Relaxed structures: P2/c ScTaO4(110) on P-4m2 AlInAs2(100) [zincblende (110)]

2 cells of ScTaO4(110) on 3 of AlInAs2(100), with [1-10] along [011]; the film is strained by −0.1% and −3.5% in the plane and +1.8% along its normal. The learned potential PET-MAD placed the film on the substrate, for up to three pairs of terminations. DFT then relaxed up to 6 Å on each side of the interface, with the rest of the substrate held and the rest of the film rigid, and the same atoms of each slab alone.

The interface (18 Al, 36 As, 18 In, 80 O, 20 Sc and 20 Ta atoms), relaxed in r2SCAN+rVV10:
192
Lattice="4.1398 5.8982 0 -8.2796 5.8982 0 0 0 57.6" pbc="T T F"
As -2.072 4.077 7.096
As 2.068 4.076 7.096
As -2.072 9.975 7.096
In -4.142 5.458 7.75
In -0.002 5.458 7.75
In -4.142 11.356 7.75
As 0.001 1.599 9.341
Al -2.068 2.947 9.277
As -4.139 7.498 9.341
As 0.001 7.498 9.341
Al -6.208 8.846 9.277
Al -2.068 8.846 9.277
As -2.066 4.267 11.399
As 2.074 4.267 11.399
In -4.136 5.884 11.437
In 0.004 5.884 11.437
As -2.066 10.165 11.399
In -4.136 11.782 11.437
As 0 1.601 13.483
Al -2.07 2.949 13.483
Al 2.07 2.949 13.483
As -4.14 7.499 13.483
As 0 7.499 13.483
Al -2.07 8.847 13.483
In 0 0 15.553
As -2.07 4.297 15.553
As 2.07 4.297 15.553
In -4.14 5.898 15.553
In 0 5.898 15.553
As -2.07 10.195 15.553
As 0 1.601 17.622
Al -2.07 2.949 17.622
Al 2.07 2.949 17.622
As -4.14 7.499 17.622
As 0 7.499 17.622
Al -2.07 8.847 17.622
In 0 0 19.692
As -2.07 4.297 19.692
As 2.07 4.297 19.692
In -4.14 5.898 19.692
In 0 5.898 19.692
As -2.07 10.195 19.692
As 0 1.601 21.762
Al -2.07 2.949 21.762
Al 2.07 2.949 21.762
As -4.14 7.499 21.762
As 0 7.499 21.762
Al -2.07 8.847 21.762
In 0 0 23.832
As -2.07 4.297 23.832
As 2.07 4.297 23.832
In -4.14 5.898 23.832
In 0 5.898 23.832
As -2.07 10.195 23.832
As -0.007 1.578 25.909
Al -2.067 2.938 25.878
Al 2.049 2.952 25.917
As -4.159 7.497 25.9
Al -2.065 8.815 25.861
As 0.012 7.466 25.951
As -2.068 4.34 27.883
As -2.07 10.203 27.895
As 2.058 4.26 28.038
In -4.135 5.926 28.002
In -4.167 11.742 27.959
In 0.016 5.892 28.081
Al -2.16 8.464 29.579
Al -2.045 2.964 29.891
As -0.076 1.504 30.003
Al -6.224 8.574 29.951
As -4.146 7.253 30.249
As 0.017 7.553 30.173
O -2.063 3.91 31.375
O 1.941 3.031 31.762
O -7.434 5.415 32.254
O -2.102 6.662 32.538
Ta -7.233 7.233 32.574
Sc -4.914 10.21 32.624
Ta -2.625 4.912 32.8
Sc -0.36 7.415 32.887
O -4.423 4.513 33.036
O -0.589 1.765 33.186
O 0.33 5.578 33.191
O -3.974 8.656 33.263
O -6.195 7.022 34.182
O -1.906 4.163 34.368
O 2.763 5.054 34.404
O -1.366 8.248 34.478
Sc -5.295 5.206 34.759
Ta 0.875 5.227 34.932
Ta -3.262 8.226 34.883
Sc -1.189 2.346 35.008
O -3.499 6.324 35.006
O 1.077 7.408 34.984
O 0.635 3.382 35.159
O -2.949 10.286 35.216
O -0.607 5.928 36.041
O -0.054 0.943 36.075
O -4.173 3.946 36.088
O -4.757 8.823 36.055
Sc -2.436 5.066 36.315
Sc -6.548 7.899 36.275
Ta -0.339 8.001 36.324
Ta -4.454 10.886 36.312
O 1.928 5.207 36.782
O -2.212 8.051 36.821
O -1.606 3.215 36.918
O -5.669 6.136 36.883
O 0.347 7.595 38.03
O -3.793 10.544 38.03
O 0.986 2.699 38.132
O -3.154 5.648 38.132
Ta -0.891 2.849 38.62
Ta -5.031 5.798 38.62
Sc 1.21 5.779 38.631
Sc -2.93 8.728 38.631
O -1.18 0.996 38.872
O -5.32 3.946 38.872
O -0.6 4.895 38.897
O -4.74 7.844 38.897
O -2.404 3.476 39.762
O 2.316 4.422 39.785
O -6.544 6.425 39.762
O -1.824 7.371 39.785
Ta -2.11 5.518 40.041
Ta -6.25 8.467 40.041
Sc -0.072 8.487 40.028
Sc -4.212 11.436 40.028
O 0.151 2.718 40.526
O -3.989 5.668 40.526
O 0.792 6.672 40.63
O -3.347 9.621 40.63
O -1.438 5.176 41.763
O -5.577 8.125 41.763
O 3.341 6.178 41.865
O -0.798 9.127 41.865
Sc -0.575 3.359 42.364
Sc -4.715 6.308 42.364
Ta 1.464 6.328 42.353
Ta -2.676 9.277 42.353
O -2.385 2.475 42.63
O 1.175 4.475 42.605
O -6.524 5.424 42.63
O -2.965 7.424 42.605
O 0.531 2.003 43.518
O -3.608 4.952 43.518
O -0.049 6.954 43.494
O -4.189 9.903 43.494
Ta -3.895 3.098 43.773
Ta -8.035 6.048 43.773
Sc -1.857 6.067 43.761
Sc -5.997 9.016 43.761
O 2.506 6.197 44.258
O -1.634 9.146 44.258
O -0.992 4.252 44.363
O -5.132 7.201 44.363
O -3.202 2.708 45.474
O -7.342 5.658 45.474
O 1.536 3.749 45.597
O -2.604 6.698 45.597
Ta -0.337 3.895 46.081
Ta -4.477 6.844 46.081
Sc 1.792 6.799 46.102
Sc -2.348 9.748 46.102
O -0.575 2.04 46.337
O -4.715 4.989 46.337
O -0.026 5.949 46.389
O -4.166 8.898 46.389
O -1.871 4.523 47.183
O 2.888 5.434 47.224
O -6.01 7.472 47.183
O -1.252 8.383 47.224
Sc -3.619 3.547 47.444
Sc -7.759 6.497 47.444
Ta -1.588 6.544 47.505
Ta -5.728 9.493 47.505
O 0.679 3.855 48.051
O -3.461 6.804 48.051
O 1.529 7.744 48.085
O -2.611 10.693 48.085
O -1.03 6.186 49.227
O -5.169 9.135 49.227
O -0.075 0.929 49.327
O -4.215 3.878 49.327
Ta -1.728 1.575 49.724
Ta -5.868 4.524 49.724
Sc 0.079 4.691 49.824
Sc -4.06 7.64 49.824
O -1.212 3.232 50.465
O 1.455 6.057 50.515
O -5.352 6.181 50.465
O -2.685 9.007 50.515

The strained slab of P2/c ScTaO4(110) alone (80 O, 20 Sc and 20 Ta atoms), relaxed in r2SCAN+rVV10:
120
Lattice="4.1398 5.8982 0 -8.2796 5.8982 0 0 0 32" pbc="T T F"
O -3.582 2.659 6.735
O -7.722 5.608 6.735
O -2.115 5.737 6.673
O -6.255 8.686 6.673
Sc -0.742 7.105 7.362
Sc -4.883 10.054 7.362
Ta -3.06 4.317 7.466
Ta -7.2 7.266 7.466
O -0.569 2.011 7.882
O -4.708 4.96 7.882
O 0.365 5.618 7.983
O -3.776 8.568 7.983
O -2.191 4.055 9.108
O 2.802 4.98 9.148
O -6.33 7.004 9.108
O -1.337 7.929 9.148
Ta 0.927 5.257 9.705
Ta -3.213 8.206 9.705
Sc -1.179 2.355 9.753
Sc -5.319 5.304 9.753
O 0.589 3.415 9.979
O -3.55 6.364 9.979
O 1.214 7.278 10.02
O -2.925 10.227 10.021
O -0.637 5.844 10.814
O -4.777 8.793 10.814
O -0.088 0.91 10.863
O -4.227 3.86 10.863
Sc -2.456 4.999 11.099
Sc -6.596 7.948 11.099
Ta -0.32 7.902 11.111
Ta -4.46 10.851 11.111
O 1.944 5.107 11.6
O -2.196 8.056 11.6
O -1.597 3.192 11.723
O -5.737 6.141 11.723
O 0.333 7.553 12.835
O -3.807 10.502 12.835
O 0.972 2.657 12.938
O -3.168 5.606 12.938
Ta -0.906 2.807 13.425
Sc 1.195 5.736 13.436
Ta -5.045 5.756 13.425
Sc -2.945 8.685 13.436
O -1.194 0.954 13.677
O -5.334 3.903 13.677
O -0.614 4.852 13.702
O -4.754 7.801 13.702
O -2.418 3.433 14.567
O 2.302 4.38 14.59
O -6.558 6.382 14.567
O -1.838 7.329 14.59
Ta -2.125 5.476 14.846
Ta -6.264 8.425 14.846
Sc -0.087 8.445 14.833
Sc -4.226 11.394 14.833
O 0.136 2.676 15.331
O -4.004 5.625 15.331
O 0.778 6.629 15.435
O -3.362 9.579 15.435
O -1.452 5.133 16.568
O -5.592 8.082 16.568
O 3.327 6.136 16.67
O -0.813 9.085 16.67
Sc -0.59 3.317 17.169
Sc -4.73 6.266 17.169
Ta 1.449 6.286 17.158
Ta -2.69 9.235 17.158
O -2.399 2.433 17.435
O 1.161 4.433 17.41
O -6.539 5.382 17.435
O -2.979 7.382 17.41
O 0.517 1.96 18.323
O -3.623 4.909 18.323
O -0.063 6.912 18.3
O -4.203 9.861 18.3
Ta -3.909 3.056 18.579
Ta -8.049 6.005 18.579
Sc -1.871 6.025 18.566
Sc -6.011 8.974 18.566
O 2.491 6.155 19.064
O -1.649 9.104 19.064
O -1.007 4.21 19.168
O -5.147 7.159 19.168
O -3.217 2.666 20.28
O -7.357 5.615 20.28
O 1.522 3.706 20.402
O -2.618 6.655 20.402
Ta -0.352 3.852 20.886
Ta -4.492 6.801 20.886
Sc 1.778 6.757 20.907
Sc -2.362 9.706 20.907
O -0.589 1.998 21.142
O -4.729 4.947 21.142
O -0.041 5.906 21.194
O -4.181 8.855 21.194
O -1.885 4.48 21.988
O 2.873 5.392 22.029
O -6.025 7.429 21.988
O -1.267 8.341 22.029
Sc -3.634 3.505 22.249
Sc -7.773 6.454 22.249
Ta -1.603 6.501 22.311
Ta -5.743 9.45 22.311
O 0.664 3.812 22.857
O -3.476 6.761 22.857
O 1.514 7.701 22.89
O -2.626 10.65 22.89
O -1.044 6.144 24.032
O -5.184 9.093 24.032
O -0.09 0.887 24.132
O -4.23 3.836 24.132
Ta -1.742 1.532 24.53
Ta -5.882 4.481 24.53
Sc 0.065 4.648 24.629
Sc -4.075 7.597 24.629
O -1.227 3.19 25.27
O 1.441 6.015 25.32
O -5.367 6.139 25.27
O -2.699 8.964 25.32

The interface (18 Al, 36 As, 18 In, 80 O, 20 Sc and 20 Ta atoms), relaxed in r2SCAN+rVV10:
192
Lattice="4.1398 5.8982 0 -8.2796 5.8982 0 0 0 57.6" pbc="T T F"
As -0.004 1.471 6.941
As -4.144 7.369 6.941
As -0.004 7.369 6.941
Al -2.074 2.555 7.684
Al -6.213 8.454 7.684
Al -2.074 8.454 7.684
In 0.002 0.035 9.173
In -4.138 5.933 9.173
In 0.002 5.933 9.173
As -2.07 4.321 9.352
As 2.07 4.321 9.352
As -2.069 10.219 9.352
As 0 1.577 11.338
As -4.14 7.475 11.338
As 0 7.475 11.338
Al -2.07 2.933 11.394
Al -6.21 8.831 11.394
Al -2.07 8.831 11.394
In 0 0 13.437
As -2.07 4.297 13.437
As 2.07 4.297 13.437
In -4.14 5.898 13.437
In 0 5.898 13.437
As -2.07 10.195 13.437
As 0 1.601 15.507
Al -2.07 2.949 15.507
Al 2.07 2.949 15.507
As -4.14 7.499 15.507
As 0 7.499 15.507
Al -2.07 8.847 15.507
In 0 0 17.576
As -2.07 4.297 17.576
As 2.07 4.297 17.576
In -4.14 5.898 17.576
In 0 5.898 17.576
As -2.07 10.195 17.576
As 0 1.601 19.646
Al -2.07 2.949 19.646
Al 2.07 2.949 19.646
As -4.14 7.499 19.646
As 0 7.499 19.646
Al -2.07 8.847 19.646
In 0 0 21.716
As -2.07 4.297 21.716
As 2.07 4.297 21.716
In -4.14 5.898 21.716
In 0 5.898 21.716
As -2.07 10.195 21.716
As 0 1.601 23.786
Al -2.07 2.949 23.786
Al 2.07 2.949 23.786
As -4.14 7.499 23.786
As 0 7.499 23.786
Al -2.07 8.847 23.786
As -2.092 4.298 25.832
In -0.001 5.878 25.849
As -2.086 10.192 25.836
In 0.004 0.021 25.874
As 2.082 4.293 25.872
In -4.164 5.913 25.859
Al -2.098 2.887 27.849
As 0.034 1.658 27.947
As -0.035 7.485 27.913
Al -2.078 8.861 27.909
Al 2.079 3.06 28.032
As -4.169 7.529 27.96
In -4.21 5.495 29.564
In -0.061 5.696 29.802
In -4.102 11.6 29.755
As -2.062 4.098 29.918
As -2.12 9.943 30.073
As 2.049 4.258 30.175
O -0.807 6.205 31.867
O -7.946 6.066 31.993
O -3.825 3.368 32.352
O -4.934 8.456 32.363
Sc -2.251 4.582 32.657
Sc -6.584 7.442 32.799
Ta -4.263 10.175 32.757
Ta -0.017 7.553 32.933
O 0.703 3.166 33.315
O -3.275 6.096 33.349
O 1.667 6.967 33.279
O -2.576 9.827 33.301
O 3.181 4.674 34.377
O -1.719 3.789 34.497
O -5.86 6.629 34.523
O -0.981 7.651 34.527
Ta 0.14 3.514 35.045
Ta -3.962 6.448 35.023
Sc 2.265 6.406 35.1
Sc -1.924 9.408 35.138
O -0.112 1.464 35.317
O 0.472 5.364 35.287
O -3.676 8.292 35.346
O -4.279 4.432 35.372
O 1.696 2.904 36.161
O -2.441 5.858 36.188
O 1.153 7.848 36.199
O -3.039 10.796 36.236
Ta -2.751 3.806 36.464
Ta -6.876 6.749 36.471
Sc -0.622 6.712 36.458
Sc -4.774 9.637 36.465
O -0.867 3.642 36.943
O -5.015 6.596 36.958
O 2.646 5.561 37.066
O -1.474 8.524 37.081
O 0.732 1.197 38.189
O -3.408 4.146 38.189
O 0.093 6.093 38.291
O -4.047 9.042 38.291
Sc -0.13 3.013 38.79
Ta 1.97 5.943 38.779
Sc -4.27 5.963 38.79
Ta -2.17 8.892 38.779
O -1.881 1.897 39.031
O -6.021 4.846 39.031
O 1.679 3.897 39.056
O -2.461 6.846 39.056
O -1.237 4.37 39.944
O 3.483 5.316 39.921
O -5.377 7.319 39.944
O -0.657 8.265 39.921
Sc -2.989 3.254 40.187
Sc -7.128 6.203 40.187
Ta -0.951 6.223 40.2
Ta -5.09 9.172 40.2
O 0.928 6.073 40.685
O -3.211 9.023 40.685
O 0.287 2.12 40.789
O -3.853 5.069 40.789
O 2.517 3.616 41.922
O -1.623 6.565 41.922
O -2.262 2.614 42.024
O -6.402 5.563 42.024
Ta -0.385 2.464 42.512
Ta -4.525 5.413 42.512
Sc 1.654 5.433 42.523
Sc -2.485 8.382 42.523
O -0.096 4.317 42.764
O 3.464 6.317 42.789
O -4.236 7.266 42.764
O -0.676 9.266 42.789
O 1.128 1.838 43.654
O -3.012 4.787 43.654
O 0.548 6.789 43.677
O -3.592 9.738 43.677
Ta -3.306 2.745 43.933
Ta -7.445 5.694 43.933
Sc -1.204 5.674 43.92
Sc -5.344 8.623 43.92
O -1.427 2.595 44.417
O -5.566 5.544 44.417
O 2.071 4.54 44.522
O -2.068 7.489 44.522
O -3.998 3.134 45.633
O -8.138 6.083 45.633
O -0.457 5.043 45.756
O -4.597 7.992 45.756
Ta 1.416 4.897 46.24
Ta -2.724 7.847 46.24
Sc -0.713 1.993 46.261
Sc -4.853 4.942 46.261
O 1.105 2.843 46.548
O -3.035 5.792 46.548
O 1.654 6.752 46.496
O -2.486 9.701 46.496
O 2.95 4.269 47.342
O -1.19 7.219 47.342
O -1.808 3.358 47.383
O -5.948 6.307 47.383
Sc 0.558 8.194 47.603
Sc -3.581 11.143 47.603
Ta -1.472 5.197 47.664
Ta -5.612 8.147 47.664
O -0.449 1.048 48.244
O -4.589 3.998 48.244
O 0.4 4.937 48.211
O -3.739 7.886 48.211
O -2.031 5.555 49.386
O -6.171 8.504 49.386
O 1.155 7.863 49.486
O -2.985 10.812 49.486
Ta -1.333 1.319 49.884
Ta -5.473 4.268 49.884
Sc 1 4.101 49.983
Sc -3.14 7.051 49.983
O 2.292 5.56 50.624
O -1.848 8.509 50.624
O -0.376 2.734 50.674
O -4.516 5.684 50.674
